Relaxed structures from a DFT study of the gas-phase reaction MoO2Br2 + cyclo[OSiH2OSiH2OSiH2] → MoO2(OSiH2OSiH2OSiH2Br)Br; second reactant: a molecular model of a siloxane ring of three Si, surface modeled: silica

They can include metastable forms and fragments. Learned potentials proposed many of the starting structures.

A free molecule (2 Br, 6 H, 1 Mo, 5 O and 3 Si atoms, singlet), relaxed in ωB97X-D3(BJ):
17
pbc="F F F"
Mo -0.083 -2.352 -0.256
Br -2.044 -3.55 0.443
O 0.844 -3.443 -1.097
O -0.463 -1.136 -1.336
O 0.954 -1.695 1.125
Si 1.699 -0.268 1.52
H 1.086 0.24 2.762
H 3.138 -0.558 1.687
O 1.515 0.784 0.305
Si 0.944 1.691 -0.921
H 1.588 3.019 -0.842
H 1.23 1.018 -2.203
O -0.665 1.938 -0.766
Si -2.115 1.328 -0.387
H -3.017 2.436 -0.02
H -2.677 0.483 -1.454
Br -1.932 0.064 1.441
